Relaxed structures from a DFT study of Nb on Al's site in Al (Fm-3m)

They can include metastable forms and reference structures, such as a clean host or a free molecule. Learned potentials proposed many of the starting structures, and made any amorphous part.

A periodic cell (Al215Nb), relaxed in r2SCAN:
216
Lattice="0 11.9864 11.9864 11.9864 0 11.9864 11.9864 11.9864 0" pbc="T T T"
Nb 0 0 0
Al 1.989 1.989 0
Al 3.997 3.997 0
Al 5.993 5.993 0
Al 7.989 7.989 0
Al 9.998 9.998 0
Al 1.989 0 1.989
Al 0 1.989 1.989
Al 5.993 3.997 2
Al 3.997 5.993 2
Al 7.99 5.994 2
Al 5.994 7.99 2
Al 11.986 9.998 1.989
Al 9.998 11.986 1.989
Al 3.997 0 3.997
Al 5.993 2 3.997
Al 0 3.997 3.997
Al 3.986 3.986 3.986
Al 7.989 3.998 3.998
Al 2 5.993 3.997
Al 5.993 5.993 3.995
Al 9.987 5.994 3.997
Al 3.998 7.989 3.998
Al 8 8 3.986
Al 11.986 7.989 3.997
Al 5.994 9.987 3.997
Al 10 10 3.992
Al 13.973 10 3.992
Al 7.989 11.986 3.997
Al 11.986 11.986 4.031
Al 10 13.973 3.992
Al 13.973 13.973 3.992
Al 5.993 0 5.993
Al 3.997 2 5.993
Al 7.99 2 5.994
Al 2 3.997 5.993
Al 5.993 3.995 5.993
Al 9.987 3.997 5.994
Al 0 5.993 5.993
Al 3.995 5.993 5.993
Al 7.992 5.993 5.993
Al 11.986 5.993 5.993
Al 2 7.99 5.994
Al 5.993 7.992 5.993
Al 9.987 7.99 5.993
Al 3.997 9.987 5.994
Al 7.99 9.987 5.993
Al 11.986 9.988 6.01
Al 5.993 11.986 5.993
Al 9.988 11.986 6.01
Al 13.985 11.986 6.01
Al 11.986 13.985 6.01
Al 7.989 0 7.989
Al 5.994 2 7.99
Al 3.998 3.998 7.989
Al 8 3.986 8
Al 11.986 3.997 7.989
Al 2 5.994 7.99
Al 5.993 5.993 7.992
Al 9.987 5.993 7.99
Al 0 7.989 7.989
Al 3.986 8 8
Al 7.989 7.989 7.989
Al 11.986 7.989 7.989
Al 5.993 9.987 7.99
Al 9.986 9.986 7.992
Al 13.986 9.986 7.992
Al 3.997 11.986 7.989
Al 7.989 11.986 7.989
Al 11.986 11.986 8.002
Al 15.984 11.986 7.989
Al 9.986 13.986 7.992
Al 13.986 13.986 7.992
Al 11.986 15.984 7.989
Al 9.998 0 9.998
Al 11.986 1.989 9.998
Al 5.994 3.997 9.987
Al 10 3.992 10
Al 13.973 3.992 10
Al 3.997 5.994 9.987
Al 7.99 5.993 9.987
Al 11.986 6.01 9.988
Al 5.993 7.99 9.987
Al 9.986 7.992 9.986
Al 13.986 7.992 9.986
Al 0 9.998 9.998
Al 3.992 10 10
Al 7.992 9.986 9.986
Al 11.986 9.99 9.99
Al 15.981 9.986 9.986
Al 19.981 10 10
Al 1.989 11.986 9.998
Al 6.01 11.986 9.988
Al 9.99 11.986 9.99
Al 13.983 11.986 9.99
Al 17.963 11.986 9.988
Al 3.992 13.973 10
Al 7.992 13.986 9.986
Al 11.986 13.983 9.99
Al 15.981 13.986 9.986
Al 19.981 13.973 10
Al 9.986 15.981 9.986
Al 13.986 15.981 9.986
Al 11.986 17.963 9.988
Al 10 19.981 10
Al 13.973 19.981 10
Al 9.998 1.989 11.986
Al 7.989 3.997 11.986
Al 11.986 4.031 11.986
Al 5.993 5.993 11.986
Al 9.988 6.01 11.986
Al 13.985 6.01 11.986
Al 3.997 7.989 11.986
Al 7.989 7.989 11.986
Al 11.986 8.002 11.986
Al 15.984 7.989 11.986
Al 1.989 9.998 11.986
Al 6.01 9.988 11.986
Al 9.99 9.99 11.986
Al 13.983 9.99 11.986
Al 17.963 9.988 11.986
Al 4.031 11.986 11.986
Al 8.002 11.986 11.986
Al 11.986 11.986 11.986
Al 15.971 11.986 11.986
Al 19.942 11.986 11.986
Al 6.01 13.985 11.986
Al 9.99 13.983 11.986
Al 13.983 13.983 11.986
Al 17.963 13.985 11.986
Al 7.989 15.984 11.986
Al 11.986 15.971 11.986
Al 15.984 15.984 11.986
Al 9.988 17.963 11.986
Al 13.985 17.963 11.986
Al 11.986 19.942 11.986
Al 10 3.992 13.973
Al 13.973 3.992 13.973
Al 11.986 6.01 13.985
Al 9.986 7.992 13.986
Al 13.986 7.992 13.986
Al 3.992 10 13.973
Al 7.992 9.986 13.986
Al 11.986 9.99 13.983
Al 15.981 9.986 13.986
Al 19.981 10 13.973
Al 6.01 11.986 13.985
Al 9.99 11.986 13.983
Al 13.983 11.986 13.983
Al 17.963 11.986 13.985
Al 3.992 13.973 13.973
Al 7.992 13.986 13.986
Al 11.986 13.983 13.983
Al 15.981 13.986 13.986
Al 19.981 13.973 13.973
Al 9.986 15.981 13.986
Al 13.986 15.981 13.986
Al 17.98 15.983 13.986
Al 11.986 17.963 13.985
Al 15.983 17.98 13.986
Al 19.976 17.979 13.986
Al 10 19.981 13.973
Al 13.973 19.981 13.973
Al 17.979 19.976 13.986
Al 11.986 7.989 15.984
Al 9.986 9.986 15.981
Al 13.986 9.986 15.981
Al 7.989 11.986 15.984
Al 11.986 11.986 15.971
Al 15.984 11.986 15.984
Al 9.986 13.986 15.981
Al 13.986 13.986 15.981
Al 17.98 13.986 15.983
Al 11.986 15.984 15.984
Al 15.984 15.984 15.984
Al 19.986 15.973 15.973
Al 13.986 17.98 15.983
Al 17.98 17.98 15.981
Al 21.973 17.979 15.983
Al 15.973 19.986 15.973
Al 19.975 19.975 15.984
Al 17.979 21.973 15.983
Al 11.986 9.988 17.963
Al 9.988 11.986 17.963
Al 13.985 11.986 17.963
Al 11.986 13.985 17.963
Al 15.983 13.986 17.98
Al 19.976 13.986 17.979
Al 13.986 15.983 17.98
Al 17.98 15.981 17.98
Al 21.973 15.983 17.979
Al 15.981 17.98 17.98
Al 19.978 17.98 17.98
Al 13.986 19.976 17.979
Al 17.98 19.978 17.98
Al 21.973 19.976 17.98
Al 15.983 21.973 17.979
Al 19.976 21.973 17.98
Al 11.986 11.986 19.942
Al 10 10 19.981
Al 13.973 10 19.981
Al 10 13.973 19.981
Al 13.973 13.973 19.981
Al 17.979 13.986 19.976
Al 15.973 15.973 19.986
Al 19.975 15.984 19.975
Al 13.986 17.979 19.976
Al 17.98 17.98 19.978
Al 21.973 17.98 19.976
Al 15.984 19.975 19.975
Al 19.986 19.986 19.986
Al 17.98 21.973 19.976
Al 17.979 15.983 21.973
Al 15.983 17.979 21.973
Al 19.976 17.98 21.973
Al 17.98 19.976 21.973
